Relaxed structures from a DFT study of one Sn atom on free-standing graphene with a 21.8° tilt boundary of pentagons and heptagons

They can include metastable forms and reference structures, such as a clean host or a free molecule. Learned potentials proposed many of the starting structures, and made any amorphous part.

A slab (C96Sn), relaxed in r2SCAN+rVV10:
97
Lattice="13.051 0 0 0 19.346 0 0 0 14" pbc="T T F"
C 2.313 8.569 5.498
C 8.84 8.568 5.502
C 0.96 8.956 5.517
C 7.486 8.956 5.516
C 3.166 9.674 5.494
C 4.552 9.673 5.539
C 9.692 9.674 5.503
C 11.077 9.673 5.549
C 0.96 10.391 5.53
C 7.486 10.391 5.53
C 2.313 10.778 5.518
C 8.84 10.779 5.524
C 4.67 5.807 5.644
C 1.841 6.264 5.622
C 8.366 6.26 5.62
C 0.447 6.59 5.616
C 6.972 6.588 5.607
C 4.212 7.154 5.585
C 10.738 7.152 5.595
C 2.798 7.299 5.561
C 9.323 7.296 5.566
C 6.499 7.962 5.561
C 13.024 7.962 5.568
C 5.107 8.288 5.562
C 11.632 8.287 5.572
C 5.107 11.058 5.587
C 11.632 11.059 5.599
C 6.499 11.384 5.593
C 13.024 11.384 5.6
C 2.798 12.047 5.601
C 9.323 12.049 5.611
C 4.212 12.191 5.627
C 10.738 12.194 5.641
C 6.516 4.159 5.727
C 3.734 4.738 5.699
C 10.259 4.732 5.722
C 2.315 4.941 5.695
C 8.837 4.935 5.699
C 6.054 5.512 5.658
C 12.58 5.514 5.677
C 11.196 5.805 5.661
C 0.446 12.755 5.666
C 6.972 12.757 5.657
C 1.841 13.082 5.674
C 8.366 13.085 5.676
C 4.67 13.538 5.698
C 11.196 13.54 5.722
C 6.054 13.832 5.714
C 12.58 13.831 5.737
C 3.248 2.38 5.847
C 1.837 2.525 5.835
C 5.597 3.084 5.788
C 4.205 3.413 5.776
C 10.727 3.409 5.833
C 1.377 3.869 5.763
C 7.9 3.865 5.753
C 13.046 4.162 5.756
C 2.315 14.403 5.751
C 8.837 14.41 5.763
C 3.734 14.607 5.754
C 10.259 14.613 5.788
C 6.516 15.186 5.783
C 13.046 15.182 5.816
C 1.377 15.476 5.817
C 7.9 15.48 5.812
C 4.205 15.933 5.821
C 5.597 16.261 5.832
C 1.495 0.001 5.944
C 5.081 0.723 5.915
C 3.732 1.108 5.926
C 0.942 1.392 5.904
C 7.462 1.381 5.885
C 6.068 1.711 5.857
C 9.767 2.38 5.923
C 8.357 2.517 5.851
C 12.129 3.085 5.853
C 10.727 15.936 5.894
C 12.129 16.26 5.907
C 1.837 16.82 5.873
C 8.357 16.828 5.899
C 3.248 16.966 5.879
C 6.068 17.635 5.885
C 0.942 17.955 5.928
C 7.462 17.964 5.911
C 3.732 18.239 5.939
C 5.081 18.624 5.925
C 2.877 0.001 5.954
C 8.009 0 5.958
C 12.613 1.728 5.955
C 9.767 16.966 5.974
C 12.613 17.619 5.989
C 9.398 0.001 6.074
C 11.615 0.73 6.134
C 10.244 1.11 6.087
C 10.244 18.239 6.115
C 11.615 18.62 6.151
Sn 11.576 0.026 8.506

A slab (C96Sn, net moment 1 μB), relaxed in r2SCAN+rVV10:
97
Lattice="13.051 0 0 0 19.346 0 0 0 14" pbc="T T F"
C 2.322 8.579 5.647
C 3.172 9.682 5.648
C 9.697 9.683 5.646
C 11.204 5.817 5.747
C 1.85 6.275 5.723
C 8.375 6.273 5.732
C 0.455 6.601 5.715
C 6.981 6.6 5.728
C 4.221 7.166 5.709
C 10.745 7.166 5.704
C 2.807 7.309 5.688
C 9.331 7.308 5.691
C 6.508 7.973 5.697
C 13.033 7.974 5.684
C 5.112 8.299 5.696
C 11.637 8.299 5.685
C 8.847 8.579 5.652
C 0.967 8.965 5.653
C 7.492 8.965 5.665
C 4.559 9.682 5.678
C 11.084 9.683 5.668
C 0.968 10.402 5.658
C 7.493 10.403 5.67
C 2.319 10.788 5.656
C 8.844 10.789 5.659
C 5.115 11.068 5.705
C 11.639 11.07 5.69
C 6.505 11.395 5.707
C 13.031 11.394 5.691
C 2.806 12.058 5.705
C 9.331 12.06 5.702
C 4.22 12.202 5.728
C 10.745 12.204 5.713
C 0.456 12.765 5.73
C 6.98 12.768 5.746
C 1.849 13.092 5.745
C 8.373 13.095 5.749
C 4.216 3.424 5.845
C 1.386 3.883 5.817
C 7.913 3.876 5.834
C 0.002 4.174 5.806
C 6.527 4.171 5.816
C 10.269 4.749 5.793
C 3.745 4.75 5.786
C 8.847 4.947 5.787
C 2.322 4.951 5.774
C 6.064 5.523 5.765
C 12.589 5.526 5.754
C 4.679 5.818 5.751
C 4.68 13.548 5.781
C 11.204 13.551 5.76
C 6.063 13.843 5.792
C 12.587 13.841 5.769
C 2.326 14.415 5.812
C 8.845 14.42 5.812
C 3.742 14.619 5.83
C 10.265 14.622 5.817
C 0.002 15.192 5.83
C 6.527 15.198 5.85
C 0.954 1.407 5.929
C 7.48 1.392 5.941
C 6.08 1.721 5.917
C 12.609 1.735 5.947
C 3.26 2.393 5.896
C 9.785 2.391 5.943
C 1.847 2.536 5.878
C 8.373 2.529 5.907
C 5.609 3.095 5.86
C 12.136 3.098 5.87
C 10.739 3.422 5.866
C 1.389 15.488 5.863
C 7.91 15.493 5.864
C 4.216 15.944 5.9
C 10.733 15.944 5.908
C 5.61 16.273 5.906
C 12.129 16.259 5.908
C 8.367 16.841 5.948
C 1.509 0.032 5.993
C 2.893 0.019 6.005
C 8.024 0.014 6.012
C 5.096 0.735 5.966
C 3.745 1.121 5.964
C 1.857 16.824 5.952
C 3.261 16.977 5.966
C 9.777 16.982 6.016
C 6.081 17.646 5.955
C 12.611 17.63 5.995
C 0.955 17.972 6.024
C 7.472 17.977 5.972
C 3.746 18.254 6.018
C 5.09 18.636 5.995
C 9.417 0.013 6.108
C 11.624 0.749 6.072
C 10.271 1.119 6.059
C 10.253 18.251 6.167
C 11.624 18.646 6.192
Sn 12.697 18.192 8.354

A slab (C96Sn, net moment 1 μB), relaxed in r2SCAN+rVV10:
97
Lattice="13.051 0 0 0 19.346 0 0 0 14" pbc="T T F"
C 2.801 7.302 5.642
C 9.325 7.301 5.645
C 13.028 7.967 5.638
C 11.632 8.292 5.642
C 2.316 8.572 5.588
C 8.841 8.573 5.594
C 0.961 8.959 5.598
C 7.487 8.959 5.61
C 3.167 9.677 5.59
C 4.553 9.676 5.632
C 9.692 9.678 5.59
C 11.078 9.677 5.624
C 0.963 10.396 5.61
C 7.487 10.397 5.622
C 2.313 10.783 5.607
C 8.839 10.784 5.612
C 6.059 5.516 5.742
C 12.583 5.518 5.732
C 4.674 5.81 5.725
C 11.198 5.81 5.72
C 1.844 6.268 5.689
C 8.369 6.266 5.698
C 0.45 6.594 5.68
C 6.976 6.593 5.692
C 4.215 7.159 5.668
C 10.74 7.159 5.664
C 6.502 7.966 5.651
C 5.106 8.292 5.651
C 5.109 11.063 5.678
C 11.633 11.065 5.663
C 6.499 11.389 5.682
C 13.026 11.389 5.666
C 2.8 12.052 5.686
C 9.325 12.055 5.684
C 4.214 12.197 5.717
C 10.739 12.199 5.703
C 0.45 12.76 5.729
C 6.974 12.762 5.745
C 1.844 13.086 5.749
C 1.381 3.876 5.821
C 7.907 3.869 5.835
C 6.521 4.163 5.813
C 13.048 4.167 5.804
C 3.739 4.743 5.775
C 10.263 4.741 5.78
C 2.317 4.944 5.76
C 8.841 4.94 5.771
C 8.368 13.089 5.754
C 4.674 13.542 5.796
C 11.198 13.545 5.776
C 6.057 13.837 5.812
C 12.581 13.835 5.79
C 2.32 14.409 5.842
C 8.839 14.414 5.841
C 3.254 2.387 5.934
C 1.841 2.53 5.908
C 8.367 2.523 5.931
C 5.604 3.089 5.878
C 12.13 3.091 5.887
C 4.21 3.417 5.859
C 10.733 3.415 5.877
C 3.736 14.613 5.862
C 10.26 14.617 5.85
C 6.522 15.191 5.889
C 13.047 15.185 5.871
C 1.383 15.482 5.907
C 7.904 15.486 5.908
C 5.091 0.73 6.032
C 3.739 1.116 6.032
C 0.949 1.401 5.974
C 7.474 1.386 5.982
C 6.075 1.715 5.958
C 12.603 1.728 5.986
C 9.78 2.385 5.973
C 4.211 15.937 5.952
C 10.727 15.938 5.959
C 5.604 16.266 5.959
C 12.123 16.253 5.96
C 1.852 16.816 6.011
C 8.362 16.834 6.005
C 3.256 16.97 6.03
C 6.075 17.64 6.017
C 7.466 17.971 6.031
C 1.503 0.026 6.057
C 2.888 0.013 6.082
C 8.018 0.008 6.069
C 11.618 0.744 6.128
C 10.265 1.114 6.114
C 9.771 16.976 6.077
C 12.604 17.623 6.056
C 0.949 17.965 6.086
C 3.74 18.247 6.095
C 5.085 18.63 6.068
C 9.411 0.007 6.175
C 10.247 18.245 6.238
C 11.619 18.64 6.26
Sn 12.704 18.188 8.412

A slab (C96), relaxed in r2SCAN+rVV10:
96
Lattice="13.051 0 0 0 19.346 0 0 0 14" pbc="T T F"
C 4.222 7.155 6.95
C 2.808 7.299 6.938
C 9.334 7.299 6.941
C 6.509 7.963 6.938
C 13.034 7.963 6.938
C 5.115 8.289 6.937
C 11.641 8.289 6.939
C 2.323 8.569 6.906
C 8.848 8.569 6.911
C 0.969 8.956 6.912
C 7.495 8.956 6.915
C 3.174 9.674 6.901
C 4.561 9.674 6.922
C 9.7 9.674 6.906
C 11.087 9.674 6.924
C 0.969 10.392 6.913
C 7.495 10.392 6.915
C 2.323 10.778 6.907
C 8.848 10.778 6.911
C 5.115 11.059 6.938
C 11.641 11.059 6.94
C 6.509 11.384 6.939
C 13.034 11.384 6.939
C 2.808 12.049 6.939
C 9.334 12.049 6.942
C 1.847 2.519 7.049
C 8.372 2.519 7.048
C 5.612 3.084 7.038
C 12.137 3.084 7.039
C 4.218 3.412 7.033
C 10.744 3.412 7.034
C 1.388 3.867 7.021
C 7.913 3.867 7.021
C 0.004 4.16 7.014
C 6.53 4.16 7.014
C 3.746 4.736 7.001
C 10.271 4.737 7.003
C 2.324 4.938 6.997
C 8.849 4.938 6.998
C 6.065 5.514 6.985
C 12.591 5.514 6.986
C 4.682 5.807 6.978
C 11.207 5.808 6.98
C 1.851 6.263 6.966
C 8.377 6.263 6.967
C 0.457 6.59 6.961
C 6.983 6.59 6.962
C 10.748 7.156 6.953
C 4.222 12.192 6.951
C 10.748 12.192 6.954
C 0.457 12.757 6.963
C 6.983 12.757 6.963
C 1.851 13.085 6.967
C 8.377 13.084 6.969
C 4.682 13.54 6.98
C 11.207 13.54 6.982
C 6.065 13.833 6.987
C 12.591 13.833 6.988
C 2.324 14.409 6.999
C 8.849 14.409 7
C 3.746 14.611 7.003
C 10.271 14.611 7.005
C 0.004 15.187 7.016
C 6.53 15.187 7.015
C 1.388 15.48 7.022
C 7.913 15.48 7.022
C 4.218 15.936 7.035
C 10.744 15.936 7.035
C 5.612 16.263 7.039
C 12.137 16.263 7.04
C 8.372 16.828 7.049
C 1.508 0.001 7.079
C 2.895 0.001 7.099
C 8.034 0.001 7.075
C 9.421 0.001 7.091
C 5.1 0.719 7.087
C 11.626 0.719 7.084
C 3.746 1.105 7.093
C 10.272 1.105 7.087
C 0.954 1.386 7.063
C 7.479 1.386 7.061
C 6.086 1.712 7.062
C 12.611 1.711 7.062
C 3.261 2.376 7.061
C 9.787 2.376 7.058
C 1.847 16.828 7.051
C 3.261 16.972 7.062
C 9.787 16.972 7.06
C 6.086 17.636 7.063
C 12.611 17.636 7.063
C 0.954 17.962 7.064
C 7.479 17.962 7.062
C 3.746 18.242 7.094
C 10.272 18.242 7.088
C 5.1 18.629 7.088
C 11.626 18.629 7.084
